Relaxed point defects in Be2SnSiAs3Sb (P2221)

Each is one defect in a periodic cell, named by the atoms that it adds and removes. Nearby atoms may have rearranged, and its site needn't be the most stable one. Unless it was free, the lattice is the bulk crystal's, which may come from another functional.

One interstitial H atom (As24Be16HSb8Si8Sn8, charge +1), loosely relaxed in r2SCAN+rVV10:
65
Lattice="0 -11.1558 0 11.2122 0 0 0 -5.5779 11.1432" pbc="T T T"
Sn 1.37 -2.778 0.014
Si 4.101 -0.03 0.005
As 8.343 -6.903 1.21
As 8.336 -1.312 1.216
As 11.153 -10.069 1.423
Sb 5.604 -9.628 1.371
As 2.673 -6.645 1.381
As 11.132 -4.44 1.385
Sb 5.597 -4.001 1.397
As 2.827 -1.315 1.577
H 3.779 -7.198 2.341
Be 1.384 -11.198 2.779
Si 7.064 -11.179 2.794
Sn 9.767 -8.372 2.808
Si 7.063 -5.596 2.768
Be 1.326 -5.494 2.812
Be 4.056 -2.795 2.779
Sn 9.748 -2.788 2.81
Be 4.2 -8.63 2.984
As 2.814 -4.254 4.007
As 2.772 -9.919 4.068
Sb 5.575 -12.739 4.183
As 11.196 -12.297 4.184
Sb 5.598 -7.136 4.211
As 11.203 -6.711 4.178
As 8.341 -9.877 4.361
As 8.33 -4.308 4.36
Sn 1.372 -13.956 5.603
Si 4.111 -11.198 5.61
Be 9.776 -11.177 5.556
Sn 1.372 -8.37 5.611
Be 7.127 -8.404 5.582
Si 4.089 -5.568 5.572
Be 9.77 -5.604 5.558
Be 7.112 -2.81 5.561
As 8.348 -12.476 6.785
As 8.343 -6.902 6.793
As 11.155 -10.052 6.972
Sb 5.59 -9.604 6.967
As 11.157 -4.475 6.969
Sb 5.591 -4.019 6.96
As 2.829 -6.867 7.136
As 2.822 -12.482 7.166
Be 1.394 -11.166 8.34
Be 4.064 -8.342 8.322
Be 1.385 -5.588 8.34
Be 4.06 -13.962 8.351
Sn 9.774 -13.954 8.375
Si 7.069 -11.172 8.354
Sn 9.773 -8.377 8.382
Si 7.059 -5.591 8.356
As 2.789 -9.788 9.516
As 2.837 -15.456 9.566
Sb 5.575 -12.729 9.741
Sb 5.582 -7.157 9.747
As 11.194 -6.693 9.746
As 0.008 -12.292 9.76
As 8.33 -15.444 9.933
As 8.342 -9.884 9.935
Si 4.147 -11.041 11.026
Sn 1.36 -14.039 11.13
Be 7.106 -13.949 11.133
Be 9.774 -11.183 11.128
Be 7.121 -8.382 11.128
Be 9.764 -5.59 11.127

One interstitial H atom (As24Be16HSb8Si8Sn8, charge -1), loosely relaxed in r2SCAN+rVV10:
65
Lattice="0 -11.1558 0 11.2122 0 0 0 -5.5779 11.1432" pbc="T T T"
Si 4.125 -5.568 0.005
Sn 1.416 -2.795 0.023
Si 3.853 -10.874 0.225
H 2.927 -9.934 1.031
As 8.384 -6.887 1.207
As 8.376 -1.331 1.214
As 11.196 -10.057 1.382
Sb 5.703 -9.569 1.431
As 11.199 -4.473 1.385
Sb 5.631 -4.019 1.388
As 2.863 -6.891 1.554
As 2.837 -1.401 1.654
Be 1.411 -11.208 2.78
Si 7.117 -11.175 2.792
Be 4.11 -8.375 2.769
Sn 9.808 -8.386 2.784
Be 1.429 -5.596 2.759
Si 7.085 -5.602 2.776
Be 4.1 -2.851 2.808
Sn 9.809 -2.806 2.794
As 2.849 -9.862 3.972
As 2.841 -4.297 4.023
Sb 5.602 -12.721 4.184
As 11.209 -12.287 4.196
Sb 5.592 -7.141 4.193
As 0.015 -6.708 4.163
As 8.359 -4.296 4.346
As 8.379 -9.872 4.373
Be 9.783 -5.597 5.544
Sn 1.413 -13.95 5.589
Be 9.799 -11.168 5.579
Si 4.137 -11.127 5.57
Sn 1.423 -8.376 5.563
Be 7.139 -8.373 5.565
Si 4.132 -5.579 5.601
Be 7.144 -2.797 5.554
As 8.361 -12.466 6.799
As 8.358 -6.885 6.799
As 11.169 -4.463 6.939
As 11.203 -10.034 6.963
Sb 5.617 -9.564 6.987
Sb 5.641 -4.018 6.958
As 2.86 -12.436 7.128
As 2.855 -6.899 7.146
Be 4.096 -13.922 8.296
Be 1.42 -11.151 8.349
Be 1.408 -5.57 8.296
Sn 9.807 -13.942 8.379
Si 7.076 -11.158 8.369
Sn 9.808 -8.361 8.372
Be 4.111 -8.338 8.401
Si 7.039 -5.62 8.399
As 2.809 -15.37 9.442
As 2.845 -9.841 9.573
As 0.034 -6.692 9.743
Sb 5.59 -12.73 9.756
As 0.004 -12.254 9.752
As 8.364 -15.449 9.92
As 8.344 -9.836 9.932
Sb 5.477 -7.012 9.877
Sn 1.422 -13.97 11.124
Be 7.16 -13.951 11.124
Be 9.789 -11.142 11.117
Be 7.085 -8.331 11.1
Be 9.797 -5.59 11.124

One interstitial H atom (As24Be16HSb8Si8Sn8, atomic moments summing to 0.4 μB), loosely relaxed in r2SCAN+rVV10:
65
Lattice="0 -11.1558 0 11.2122 0 0 0 -5.5779 11.1432" pbc="T T T"
Be 7.091 -8.361 0.003
Sn 1.373 -2.787 0.013
Si 4.098 -0.014 0.024
As 8.343 -6.903 1.216
As 8.361 -1.309 1.224
As 2.657 -6.586 1.337
As 11.178 -10.051 1.423
Sb 5.602 -9.618 1.402
As 11.157 -4.476 1.389
Sb 5.597 -3.994 1.39
As 2.829 -1.318 1.586
H 3.631 -7.586 2.12
Be 1.39 -11.196 2.786
Si 7.079 -11.173 2.785
Sn 9.78 -8.368 2.812
Si 7.052 -5.601 2.772
Be 1.344 -5.49 2.814
Be 4.062 -2.787 2.779
Sn 9.769 -2.799 2.793
Be 4.266 -8.708 3.082
As 2.822 -4.242 4.004
As 2.79 -9.949 4.086
Sb 5.574 -12.718 4.183
As 11.192 -12.284 4.184
Sb 5.605 -7.133 4.231
As 0.006 -6.701 4.179
As 8.338 -9.862 4.367
As 8.334 -4.308 4.355
Be 7.106 -2.808 5.547
Sn 1.373 -13.948 5.604
Si 4.092 -11.211 5.639
Be 9.771 -11.166 5.557
Sn 1.382 -8.38 5.604
Be 7.133 -8.379 5.593
Si 4.089 -5.557 5.561
Be 9.774 -5.6 5.556
As 8.332 -12.467 6.772
As 8.358 -6.896 6.812
As 11.16 -10.054 6.979
Sb 5.589 -9.602 6.963
As 11.158 -4.475 6.971
Sb 5.592 -4.014 6.961
As 2.825 -6.852 7.128
As 2.825 -12.507 7.206
Be 1.392 -11.165 8.343
Be 4.066 -8.318 8.3
Be 1.388 -5.58 8.347
Be 4.064 -13.98 8.374
Sn 9.757 -13.944 8.36
Si 7.066 -11.164 8.356
Sn 9.788 -8.372 8.396
Si 7.063 -5.582 8.366
As 2.796 -9.756 9.476
As 2.833 -15.45 9.587
Sb 5.566 -12.712 9.75
As 11.194 -12.279 9.738
Sb 5.574 -7.147 9.751
As 11.202 -6.679 9.754
As 8.327 -15.43 9.944
As 8.339 -9.87 9.942
Si 4.118 -11.01 11.006
Sn 1.353 -13.979 11.123
Be 9.768 -11.181 11.128
Be 7.124 -8.362 11.134
Be 9.773 -5.574 11.132
